Relaxed structures from a DFT study of Cu-Al divacancy in Cu3Al (Pmmn)

They can include metastable forms and reference structures, such as a clean host or a free molecule. Learned potentials proposed many of the starting structures, and made any amorphous part.

A periodic cell (Al31Cu95), relaxed in r2SCAN:
126
Lattice="8.3747 0 8.9542 8.3747 0 -8.9542 8.3747 10.2772 0" pbc="T T T"
Al 10.42 2.531 -7.454
Al 14.659 7.714 -7.455
Cu 8.376 0.025 -6.007
Cu 12.567 2.569 -5.973
Al 12.552 5.133 -5.978
Cu 12.565 7.713 -5.971
Cu 16.75 7.746 -5.972
Cu 8.375 2.534 -5.918
Cu 6.313 1.256 -5.227
Cu 10.438 1.256 -5.228
Cu 10.454 3.828 -5.207
Cu 14.66 3.866 -5.21
Cu 10.468 6.408 -5.205
Cu 14.654 6.426 -5.213
Cu 14.674 9.015 -5.224
Cu 18.826 9.015 -5.224
Cu 16.75 6.437 -3.76
Cu 12.558 8.985 -3.753
Cu 16.75 9.043 -3.769
Cu 12.547 1.291 -3.749
Cu 8.375 3.847 -3.726
Cu 12.559 3.849 -3.744
Cu 12.562 6.426 -3.745
Al 6.33 2.533 -3.002
Al 10.42 2.533 -3.003
Al 14.654 2.574 -2.971
Cu 10.468 5.127 -2.987
Cu 14.664 5.143 -2.982
Al 10.465 7.704 -2.967
Al 14.661 7.717 -2.992
Al 18.84 7.717 -2.992
Cu 14.666 10.271 -3.01
Cu 18.834 10.272 -3.01
Al 4.187 0.002 -1.505
Al 8.375 0.033 -1.545
Al 12.564 0.002 -1.506
Cu 4.199 2.573 -1.498
Cu 8.376 2.587 -1.475
Cu 12.551 2.574 -1.498
Cu 16.75 2.558 -1.459
Al 12.571 5.135 -1.501
Al 16.75 5.142 -1.507
Al 8.375 5.151 -1.504
Cu 8.375 7.713 -1.477
Cu 12.565 7.715 -1.495
Cu 16.75 7.719 -1.509
Cu 20.935 7.715 -1.495
Cu 6.292 1.278 -0.762
Cu 10.459 1.277 -0.762
Cu 2.084 1.279 -0.729
Cu 14.666 1.28 -0.729
Cu 14.671 3.841 -0.718
Cu 18.829 3.841 -0.719
Cu 6.283 3.86 -0.739
Cu 10.467 3.86 -0.739
Cu 6.276 6.422 -0.73
Cu 10.475 6.422 -0.73
Cu 14.662 6.419 -0.735
Cu 18.838 6.419 -0.735
Cu 10.459 9.01 -0.723
Cu 14.664 8.997 -0.743
Cu 18.837 8.997 -0.743
Cu 23.041 9.011 -0.723
Cu 4.18 1.29 0.727
Cu 8.375 1.289 0.731
Cu 12.571 1.29 0.727
Cu 4.183 3.846 0.736
Cu 12.568 3.846 0.736
Cu 16.75 3.847 0.73
Cu 8.375 3.853 0.749
Cu 8.376 6.414 0.724
Cu 12.569 6.426 0.731
Cu 16.75 6.442 0.73
Cu 20.931 6.426 0.731
Cu 8.376 8.993 0.747
Cu 12.57 8.984 0.729
Cu 16.75 8.997 0.719
Cu 20.93 8.984 0.729
Cu 2.075 0 1.491
Cu 6.287 0.002 1.479
Cu 10.464 0.002 1.479
Cu 14.676 0 1.492
Al 14.705 2.531 1.501
Al 6.281 2.566 1.492
Al 10.47 2.566 1.492
Cu 6.278 5.14 1.493
Cu 10.473 5.139 1.493
Cu 14.667 5.126 1.495
Cu 18.833 5.126 1.495
Al 10.467 7.714 1.499
Al 14.661 7.704 1.502
Al 18.839 7.703 1.502
Al 4.198 0.001 2.97
Al 12.553 0.001 2.97
Cu 8.375 2.572 2.991
Cu 12.558 2.569 2.981
Al 12.573 5.133 2.976
Al 16.75 5.118 2.978
Al 8.375 5.164 2.972
Cu 12.561 7.713 2.983
Cu 16.75 7.701 2.985
Al 16.75 10.274 2.977
Cu 6.285 1.281 3.746
Cu 10.466 1.281 3.746
Cu 14.671 3.828 3.748
Cu 10.466 3.866 3.744
Cu 10.472 6.426 3.742
Cu 14.658 6.408 3.748
Cu 14.665 8.99 3.743
Cu 18.836 8.99 3.743
Cu 8.375 1.293 5.227
Cu 12.578 1.291 5.206
Cu 12.566 3.849 5.21
Cu 8.375 3.856 5.204
Cu 12.564 6.426 5.209
Cu 16.75 6.438 5.203
Cu 12.567 8.985 5.201
Cu 16.75 8.994 5.223
Cu 6.279 0.004 5.966
Cu 10.472 0.003 5.966
Al 10.472 2.574 5.983
Cu 10.462 5.143 5.972
Cu 14.658 5.127 5.967
Al 14.66 7.704 5.987
Al 8.375 0.014 7.493
Al 12.554 5.135 7.453

A periodic cell (Al31Cu95), relaxed in r2SCAN:
126
Lattice="8.3747 0 8.9542 8.3747 0 -8.9542 8.3747 10.2772 0" pbc="T T T"
Al 10.468 2.536 -7.422
Al 14.666 7.722 -7.446
Cu 8.394 2.508 -5.966
Cu 12.563 2.576 -5.96
Al 12.563 5.142 -5.97
Cu 12.56 7.711 -5.967
Cu 16.753 7.781 -5.97
Cu 6.31 1.27 -5.215
Cu 10.468 3.837 -5.222
Cu 14.666 3.873 -5.208
Cu 10.465 6.422 -5.206
Cu 14.664 6.436 -5.212
Cu 14.68 9.014 -5.215
Cu 18.817 9.031 -5.219
Cu 8.384 1.253 -3.771
Cu 8.383 3.812 -3.767
Cu 12.555 3.835 -3.75
Cu 16.749 6.446 -3.76
Cu 16.753 9.014 -3.765
Cu 12.556 1.289 -3.748
Cu 12.566 6.428 -3.745
Cu 12.558 8.988 -3.741
Cu 10.463 0.008 -3.024
Al 10.462 2.541 -3.031
Al 6.284 2.557 -2.979
Al 14.661 2.575 -2.974
Cu 10.468 5.127 -2.998
Cu 14.652 5.141 -2.987
Al 10.465 7.695 -2.978
Al 14.663 7.715 -2.98
Al 18.835 7.725 -2.99
Cu 14.661 10.275 -3.006
Al 4.185 0.002 -1.495
Cu 4.182 2.567 -1.477
Cu 8.376 2.565 -1.488
Cu 12.562 2.567 -1.494
Cu 16.752 2.572 -1.489
Al 8.376 5.132 -1.521
Al 12.56 5.137 -1.504
Al 16.75 5.14 -1.511
Cu 8.371 7.705 -1.493
Cu 12.562 7.709 -1.489
Cu 16.752 7.702 -1.481
Cu 20.933 7.711 -1.497
Al 16.753 10.27 -1.514
Al 20.939 10.276 -1.508
Cu 10.466 1.278 -0.755
Cu 2.088 1.282 -0.727
Cu 6.283 1.274 -0.738
Cu 14.661 1.276 -0.73
Cu 6.282 3.857 -0.735
Cu 10.468 3.853 -0.747
Cu 14.662 3.854 -0.724
Cu 18.841 3.855 -0.722
Cu 6.283 6.419 -0.733
Cu 10.464 6.42 -0.725
Cu 14.655 6.416 -0.732
Cu 18.844 6.417 -0.731
Cu 10.463 8.992 -0.745
Cu 14.662 8.996 -0.741
Cu 18.84 8.993 -0.733
Cu 23.036 8.997 -0.728
Cu 8.38 1.289 0.728
Cu 12.557 1.29 0.728
Cu 4.185 3.849 0.738
Cu 12.561 3.848 0.733
Cu 16.758 3.842 0.732
Cu 8.377 3.86 0.729
Cu 8.372 6.429 0.722
Cu 12.561 6.431 0.736
Cu 16.752 6.411 0.739
Cu 20.939 6.433 0.734
Cu 12.566 8.987 0.737
Cu 16.751 8.98 0.736
Cu 20.934 8.987 0.731
Cu 4.179 1.29 0.759
Cu 16.759 1.28 0.767
Cu 8.38 9.004 0.759
Cu 10.467 0.002 1.484
Cu 14.686 0 1.505
Al 14.667 2.549 1.51
Al 6.288 2.57 1.498
Al 10.465 2.577 1.495
Cu 6.276 5.141 1.494
Cu 10.469 5.146 1.489
Cu 14.657 5.124 1.498
Cu 18.848 5.13 1.502
Al 10.458 7.722 1.511
Al 14.658 7.701 1.501
Al 18.842 7.701 1.503
Cu 10.449 10.268 1.481
Cu 14.657 10.274 1.488
Al 4.155 0.028 2.987
Al 8.37 0.002 2.977
Al 12.568 0.003 2.973
Cu 8.373 2.575 2.983
Cu 12.557 2.57 2.985
Al 12.56 5.143 2.978
Al 16.752 5.112 2.974
Al 8.377 5.165 2.963
Cu 12.561 7.718 2.987
Cu 16.751 7.7 2.988
Cu 6.272 1.285 3.742
Cu 10.468 1.284 3.74
Cu 14.656 3.843 3.744
Cu 10.463 3.867 3.744
Cu 10.464 6.425 3.743
Cu 14.659 6.409 3.746
Cu 14.654 8.995 3.737
Cu 18.843 9.001 3.742
Cu 8.373 1.296 5.211
Cu 12.559 1.289 5.213
Cu 12.562 3.847 5.212
Cu 8.376 3.866 5.202
Cu 12.559 6.437 5.206
Cu 16.747 6.409 5.202
Cu 12.55 9.008 5.199
Cu 16.75 8.981 5.213
Cu 10.463 0.002 5.965
Al 10.465 2.579 5.98
Cu 10.469 5.15 5.97
Cu 14.658 5.129 5.963
Al 14.651 7.705 5.974
Cu 14.666 10.276 5.965
Al 8.376 0.003 7.467
Al 12.562 5.139 7.452

A periodic cell (Al31Cu95), relaxed in r2SCAN:
126
Lattice="8.3747 0 8.9542 8.3747 0 -8.9542 8.3747 10.2772 0" pbc="T T T"
Al 10.458 2.552 -7.436
Al 14.663 7.72 -7.445
Cu 12.575 2.568 -5.971
Al 12.553 5.131 -5.973
Cu 12.553 7.703 -5.97
Cu 16.75 7.786 -5.964
Cu 8.376 2.508 -5.936
Cu 6.312 1.248 -5.212
Cu 10.44 1.248 -5.212
Cu 10.454 3.82 -5.202
Cu 14.663 3.868 -5.211
Cu 10.462 6.401 -5.206
Cu 14.655 6.43 -5.215
Cu 14.669 9.008 -5.217
Cu 18.832 9.008 -5.217
Cu 16.75 6.446 -3.767
Cu 16.75 9.06 -3.785
Cu 12.555 1.287 -3.743
Cu 8.376 3.826 -3.748
Cu 12.559 3.843 -3.742
Cu 12.563 6.429 -3.747
Cu 12.549 8.985 -3.746
Al 6.331 2.527 -2.998
Al 10.42 2.527 -2.998
Al 14.656 2.574 -2.975
Cu 10.466 5.123 -2.988
Cu 14.659 5.147 -2.99
Al 10.463 7.697 -2.971
Al 14.667 7.722 -2.995
Al 18.834 7.722 -2.995
Cu 14.66 10.269 -3.012
Cu 18.84 10.269 -3.012
Al 8.376 0.041 -1.562
Al 4.182 0.002 -1.499
Al 12.569 0.002 -1.499
Cu 4.191 2.571 -1.494
Cu 8.376 2.593 -1.469
Cu 12.56 2.571 -1.494
Cu 16.75 2.572 -1.486
Al 8.376 5.145 -1.509
Al 12.564 5.138 -1.503
Al 16.75 5.151 -1.519
Cu 8.376 7.708 -1.488
Cu 12.568 7.713 -1.495
Cu 16.75 7.723 -1.5
Cu 20.933 7.713 -1.495
Cu 6.296 1.276 -0.764
Cu 10.455 1.276 -0.764
Cu 2.088 1.28 -0.723
Cu 14.663 1.28 -0.722
Cu 6.28 3.857 -0.739
Cu 10.471 3.857 -0.739
Cu 14.663 3.861 -0.727
Cu 18.838 3.861 -0.727
Cu 6.283 6.42 -0.727
Cu 10.469 6.42 -0.727
Cu 14.661 6.426 -0.739
Cu 18.84 6.426 -0.739
Cu 10.464 8.998 -0.725
Cu 14.665 9.002 -0.747
Cu 18.835 9.002 -0.747
Cu 23.037 8.998 -0.725
Cu 4.197 1.291 0.729
Cu 8.376 1.291 0.727
Cu 12.554 1.291 0.73
Cu 4.183 3.844 0.734
Cu 12.568 3.844 0.734
Cu 8.376 3.869 0.749
Cu 16.75 3.854 0.722
Cu 8.376 6.436 0.731
Cu 12.566 6.428 0.733
Cu 16.75 6.424 0.732
Cu 20.934 6.428 0.733
Cu 12.568 8.984 0.731
Cu 16.75 8.995 0.717
Cu 20.932 8.984 0.731
Cu 16.75 1.28 0.776
Cu 8.376 9.002 0.76
Cu 6.288 0.001 1.478
Cu 10.463 0.001 1.478
Al 6.289 2.57 1.49
Al 10.462 2.57 1.49
Al 14.668 2.552 1.519
Cu 6.274 5.142 1.493
Cu 10.477 5.142 1.493
Cu 14.66 5.131 1.496
Cu 18.84 5.131 1.495
Al 10.463 7.72 1.509
Al 14.663 7.705 1.498
Al 18.838 7.705 1.498
Cu 10.442 10.276 1.509
Cu 23.058 10.276 1.509
Cu 8.376 2.574 2.988
Cu 12.55 2.568 2.983
Al 12.573 5.131 2.981
Al 16.75 5.109 2.975
Al 8.376 5.171 2.968
Cu 12.573 7.703 2.984
Cu 16.75 7.699 2.982
Al 12.563 10.273 2.969
Al 16.75 10.276 2.973
Al 20.938 10.273 2.969
Cu 6.279 1.279 3.743
Cu 10.472 1.279 3.743
Cu 10.463 3.868 3.743
Cu 10.471 6.43 3.739
Cu 14.664 6.401 3.748
Cu 14.661 8.991 3.741
Cu 18.84 8.991 3.741
Cu 14.672 3.82 3.752
Cu 8.376 1.293 5.215
Cu 12.571 1.287 5.211
Cu 12.567 3.843 5.212
Cu 8.376 3.86 5.204
Cu 12.563 6.429 5.207
Cu 16.75 6.426 5.201
Cu 12.577 8.985 5.208
Cu 16.75 8.989 5.215
Cu 6.285 0.001 5.968
Cu 10.466 0.001 5.968
Al 10.47 2.574 5.979
Cu 10.467 5.147 5.965
Cu 14.659 5.123 5.966
Al 14.663 7.697 5.984
Al 8.376 0.002 7.469
Al 12.562 5.138 7.451

A periodic cell (Al31Cu95), relaxed in r2SCAN:
126
Lattice="8.3747 0 8.9542 8.3747 0 -8.9542 8.3747 10.2772 0" pbc="T T T"
Al 10.469 2.533 -7.416
Al 14.66 7.71 -7.447
Cu 8.374 0.02 -5.984
Cu 8.374 2.544 -5.955
Cu 12.561 2.576 -5.961
Al 12.566 5.147 -5.973
Cu 12.569 7.722 -5.965
Cu 16.75 7.746 -5.965
Cu 10.473 3.847 -5.217
Cu 14.666 3.865 -5.208
Cu 10.469 6.432 -5.206
Cu 14.661 6.419 -5.209
Cu 14.67 9.034 -5.219
Cu 18.828 9.033 -5.22
Cu 8.374 1.263 -3.784
Cu 8.374 3.811 -3.764
Cu 16.75 6.437 -3.753
Cu 12.573 9.005 -3.753
Cu 16.75 9.023 -3.771
Cu 12.558 1.293 -3.745
Cu 12.557 3.838 -3.748
Cu 12.564 6.431 -3.748
Cu 6.278 0.009 -3.018
Cu 10.472 0.01 -3.021
Al 6.28 2.552 -3.02
Al 10.469 2.551 -3.02
Al 14.662 2.575 -2.972
Cu 10.465 5.131 -3
Cu 14.652 5.141 -2.983
Al 10.475 7.704 -2.981
Al 14.663 7.718 -2.988
Al 18.836 7.718 -2.988
Al 4.181 -0.001 -1.501
Al 12.568 -0.001 -1.501
Cu 4.183 2.566 -1.482
Cu 8.374 2.556 -1.506
Cu 12.567 2.566 -1.482
Cu 16.749 2.565 -1.472
Al 8.375 5.134 -1.523
Al 12.561 5.136 -1.507
Al 16.749 5.136 -1.507
Cu 8.375 7.711 -1.488
Cu 12.568 7.709 -1.495
Cu 16.75 7.705 -1.5
Cu 20.931 7.709 -1.496
Al 16.749 10.267 -1.517
Cu 6.278 1.275 -0.752
Cu 10.472 1.274 -0.753
Cu 2.09 1.279 -0.729
Cu 14.659 1.28 -0.729
Cu 6.284 3.856 -0.747
Cu 10.465 3.855 -0.747
Cu 14.659 3.851 -0.717
Cu 18.84 3.851 -0.717
Cu 6.28 6.418 -0.731
Cu 10.469 6.417 -0.731
Cu 14.658 6.411 -0.73
Cu 18.841 6.411 -0.73
Cu 10.464 8.99 -0.744
Cu 14.657 8.988 -0.732
Cu 18.842 8.988 -0.733
Cu 23.035 8.99 -0.743
Cu 8.375 1.287 0.717
Cu 16.749 3.847 0.739
Cu 4.189 3.851 0.734
Cu 8.374 3.853 0.721
Cu 12.56 3.851 0.734
Cu 8.374 6.423 0.719
Cu 12.565 6.427 0.733
Cu 16.749 6.416 0.734
Cu 20.934 6.428 0.733
Cu 12.563 8.986 0.737
Cu 16.75 8.977 0.729
Cu 20.936 8.986 0.736
Cu 4.178 1.29 0.754
Cu 12.571 1.29 0.754
Cu 16.749 1.288 0.781
Cu 8.375 8.995 0.754
Al 14.654 2.534 1.539
Al 6.287 2.57 1.493
Al 10.461 2.569 1.493
Cu 6.278 5.135 1.491
Cu 10.471 5.135 1.491
Cu 14.658 5.124 1.508
Cu 18.841 5.125 1.508
Al 10.464 7.709 1.506
Al 14.654 7.702 1.505
Al 18.844 7.702 1.505
Cu 10.461 10.266 1.485
Cu 14.659 10.275 1.482
Cu 18.84 10.275 1.482
Cu 23.038 10.267 1.488
Al 4.162 0.031 2.987
Al 8.375 0.004 2.97
Al 12.587 0.03 2.988
Cu 8.374 2.572 2.979
Cu 12.561 2.576 2.993
Al 12.558 5.146 2.981
Al 16.749 5.123 2.987
Al 8.375 5.158 2.964
Cu 12.555 7.722 2.989
Cu 16.749 7.703 2.984
Cu 6.274 1.286 3.74
Cu 10.475 1.285 3.74
Cu 14.649 3.848 3.739
Cu 10.458 3.864 3.746
Cu 10.463 6.418 3.745
Cu 14.654 6.432 3.748
Cu 14.658 9.004 3.737
Cu 18.841 9.004 3.737
Cu 8.375 1.295 5.209
Cu 12.566 1.293 5.209
Cu 12.566 3.838 5.206
Cu 8.374 3.857 5.21
Cu 12.56 6.431 5.206
Cu 16.749 6.42 5.204
Cu 12.551 9.006 5.2
Cu 16.749 8.983 5.213
Cu 6.29 0 5.964
Cu 10.459 0 5.965
Al 10.462 2.575 5.982
Cu 10.472 5.141 5.971
Cu 14.659 5.132 5.954
Al 14.649 7.704 5.973
Al 12.563 5.136 7.447
Al 8.374 0.006 7.467

A periodic cell (Al31Cu95), relaxed in r2SCAN:
126
Lattice="8.3747 0 8.9542 8.3747 0 -8.9542 8.3747 10.2772 0" pbc="T T T"
Al 10.432 2.535 -7.465
Al 14.665 7.727 -7.451
Cu 8.374 2.505 -5.984
Cu 12.57 2.573 -5.971
Al 12.56 5.139 -5.978
Cu 12.559 7.712 -5.972
Cu 16.749 7.776 -5.982
Cu 6.302 1.266 -5.236
Cu 10.446 1.266 -5.236
Cu 10.459 3.837 -5.222
Cu 14.662 3.873 -5.205
Cu 10.464 6.406 -5.208
Cu 14.661 6.437 -5.213
Cu 14.682 9.018 -5.225
Cu 18.815 9.018 -5.226
Cu 8.374 1.26 -3.788
Cu 8.374 3.829 -3.752
Cu 16.749 6.453 -3.762
Cu 16.749 9.015 -3.772
Cu 12.566 1.291 -3.743
Cu 12.558 3.847 -3.748
Cu 12.564 6.431 -3.745
Cu 12.559 8.989 -3.747
Cu 6.29 0.001 -3.014
Cu 10.458 0.001 -3.014
Al 6.289 2.553 -2.99
Al 10.459 2.553 -2.989
Al 14.66 2.58 -2.968
Cu 10.47 5.127 -2.99
Cu 14.659 5.148 -2.983
Al 10.463 7.701 -2.971
Al 14.659 7.721 -2.983
Al 18.839 7.721 -2.984
Al 4.19 0 -1.506
Al 8.374 0 -1.513
Al 12.558 0 -1.507
Cu 4.193 2.572 -1.492
Cu 8.374 2.566 -1.487
Cu 12.556 2.572 -1.492
Cu 16.748 2.56 -1.462
Al 8.374 5.137 -1.512
Al 12.567 5.137 -1.499
Al 16.749 5.137 -1.504
Cu 8.374 7.707 -1.485
Cu 12.556 7.712 -1.489
Cu 16.749 7.704 -1.486
Cu 20.942 7.712 -1.489
Cu 2.083 1.277 -0.727
Cu 6.283 1.277 -0.74
Cu 10.465 1.277 -0.74
Cu 14.664 1.278 -0.728
Cu 14.667 3.845 -0.722
Cu 18.831 3.845 -0.723
Cu 6.282 3.857 -0.736
Cu 10.466 3.857 -0.736
Cu 6.283 6.421 -0.729
Cu 10.466 6.421 -0.73
Cu 14.655 6.42 -0.733
Cu 18.843 6.42 -0.733
Cu 10.457 9.012 -0.721
Cu 14.662 8.998 -0.742
Cu 18.835 8.998 -0.742
Cu 23.04 9.013 -0.721
Cu 4.18 1.29 0.73
Cu 8.374 1.289 0.736
Cu 12.568 1.289 0.73
Cu 4.185 3.846 0.737
Cu 12.563 3.846 0.738
Cu 16.749 3.828 0.734
Cu 8.374 3.85 0.736
Cu 8.374 6.41 0.722
Cu 12.56 6.433 0.734
Cu 16.749 6.427 0.734
Cu 20.938 6.433 0.734
Cu 8.375 8.985 0.749
Cu 12.573 8.986 0.729
Cu 16.749 8.989 0.735
Cu 20.925 8.986 0.729
Cu 2.059 0.002 1.495
Cu 6.279 0.002 1.492
Cu 10.469 0.002 1.491
Cu 14.689 0.002 1.497
Al 14.691 2.535 1.489
Al 6.28 2.573 1.5
Al 10.468 2.572 1.501
Cu 6.279 5.147 1.493
Cu 10.469 5.146 1.493
Cu 14.656 5.128 1.489
Cu 18.842 5.128 1.489
Al 10.459 7.726 1.503
Al 14.662 7.701 1.502
Al 18.836 7.701 1.502
Al 4.183 0.003 2.974
Al 12.565 0.003 2.974
Cu 8.374 2.574 2.992
Cu 12.552 2.573 2.983
Al 12.563 5.139 2.976
Al 16.749 5.114 2.961
Al 8.374 5.164 2.967
Cu 12.565 7.712 2.982
Cu 16.749 7.702 2.992
Al 16.749 10.276 2.984
Cu 6.284 1.284 3.748
Cu 10.464 1.284 3.749
Cu 14.664 3.838 3.732
Cu 10.461 3.873 3.749
Cu 10.463 6.437 3.741
Cu 14.659 6.406 3.746
Cu 14.658 8.992 3.746
Cu 18.84 8.992 3.745
Cu 8.374 1.296 5.229
Cu 12.557 1.291 5.211
Cu 12.565 3.847 5.206
Cu 8.374 3.87 5.201
Cu 12.559 6.431 5.209
Cu 16.749 6.41 5.199
Cu 12.563 8.989 5.207
Cu 16.749 8.986 5.225
Cu 6.286 0.002 5.97
Cu 10.462 0.002 5.97
Al 10.463 2.58 5.986
Cu 10.464 5.148 5.971
Cu 14.653 5.127 5.965
Al 14.659 7.702 5.984
Al 8.374 0.014 7.505
Al 12.556 5.137 7.455

A periodic cell (Al31Cu95), relaxed in r2SCAN:
126
Lattice="8.3747 0 8.9542 8.3747 0 -8.9542 8.3747 10.2772 0" pbc="T T T"
Al 10.464 2.554 -7.452
Al 14.666 7.731 -7.438
Cu 8.357 2.522 -6.006
Cu 12.578 2.572 -5.973
Al 12.571 5.148 -5.982
Cu 12.56 7.716 -5.973
Cu 16.751 7.773 -5.967
Cu 6.243 1.295 -5.233
Cu 10.465 1.29 -5.217
Cu 10.481 3.854 -5.222
Cu 14.664 3.873 -5.216
Cu 10.467 6.409 -5.212
Cu 14.664 6.452 -5.209
Cu 14.682 9.038 -5.201
Cu 18.817 9.021 -5.213
Al 8.293 1.264 -3.878
Cu 8.379 3.817 -3.759
Cu 12.573 3.855 -3.752
Cu 12.573 6.445 -3.752
Cu 16.749 6.453 -3.758
Cu 12.566 1.287 -3.744
Cu 12.565 9.003 -3.744
Cu 16.746 9 -3.726
Cu 10.437 0.024 -3.01
Cu 6.288 0.052 -2.988
Al 10.507 2.598 -2.956
Al 14.661 2.574 -2.983
Cu 10.483 5.146 -2.99
Cu 14.66 5.149 -2.992
Al 10.466 7.706 -2.983
Al 14.659 7.726 -2.971
Al 18.843 7.719 -2.983
Cu 8.355 2.539 -1.55
Al 4.193 0.016 -1.509
Cu 4.219 2.568 -1.507
Cu 12.58 2.571 -1.479
Cu 16.75 2.571 -1.496
Al 8.374 5.104 -1.525
Al 12.567 5.145 -1.502
Al 16.748 5.143 -1.51
Cu 8.378 7.693 -1.494
Cu 12.557 7.716 -1.494
Cu 16.752 7.701 -1.473
Cu 20.94 7.7 -1.496
Al 20.936 10.271 -1.509
Al 16.739 10.263 -1.446
Cu 6.282 1.288 -0.758
Cu 6.286 3.842 -0.757
Cu 2.088 1.278 -0.733
Cu 10.474 1.28 -0.737
Cu 14.66 1.272 -0.738
Cu 10.478 3.864 -0.722
Cu 14.662 3.861 -0.738
Cu 18.839 3.856 -0.732
Cu 6.29 6.414 -0.727
Cu 10.463 6.417 -0.733
Cu 14.653 6.423 -0.733
Cu 18.852 6.414 -0.738
Cu 10.467 9.002 -0.732
Cu 14.655 8.991 -0.731
Cu 18.84 9 -0.747
Cu 23.036 8.989 -0.733
Cu 4.198 1.29 0.725
Cu 8.37 1.301 0.73
Cu 12.557 1.288 0.735
Cu 16.748 1.275 0.748
Cu 4.194 3.845 0.726
Cu 8.373 3.848 0.713
Cu 12.568 3.85 0.742
Cu 16.746 3.847 0.728
Cu 8.373 6.425 0.722
Cu 12.557 6.432 0.735
Cu 16.751 6.413 0.739
Cu 20.949 6.43 0.726
Cu 12.571 8.99 0.727
Cu 20.93 8.987 0.724
Cu 8.377 8.997 0.752
Cu 16.744 8.974 0.753
Cu 2.07 0.004 1.502
Cu 10.461 -0.001 1.484
Cu 14.679 -0.001 1.491
Al 6.285 2.575 1.489
Al 10.463 2.575 1.5
Al 14.655 2.556 1.489
Cu 6.284 5.149 1.491
Cu 10.469 5.148 1.496
Cu 14.654 5.13 1.485
Cu 18.853 5.132 1.486
Al 10.461 7.729 1.508
Al 14.656 7.693 1.513
Al 18.843 7.701 1.497
Cu 14.657 10.272 1.491
Al 12.556 0.001 2.969
Cu 8.369 2.575 2.985
Cu 12.554 2.575 2.998
Al 12.568 5.13 2.985
Al 16.75 5.11 2.974
Al 8.373 5.162 2.964
Cu 12.566 7.701 2.988
Cu 16.75 7.694 2.995
Al 12.56 10.271 2.97
Al 16.745 10.272 2.98
Cu 6.28 1.276 3.739
Cu 10.463 1.283 3.741
Cu 10.46 3.867 3.745
Cu 10.467 6.432 3.742
Cu 14.653 8.978 3.749
Cu 18.844 8.999 3.742
Cu 14.659 3.815 3.761
Cu 14.66 6.382 3.76
Cu 8.376 1.292 5.212
Cu 12.579 1.299 5.213
Cu 12.585 3.835 5.212
Cu 8.378 3.866 5.2
Cu 12.566 6.418 5.211
Cu 16.747 6.398 5.206
Cu 12.565 8.983 5.208
Cu 16.745 8.975 5.213
Cu 10.46 0 5.965
Al 10.476 2.575 5.98
Cu 10.466 5.146 5.965
Cu 14.662 5.067 5.969
Al 14.66 7.68 5.982
Cu 14.659 10.271 5.964
Al 12.576 5.119 7.444
Al 16.747 10.27 7.46
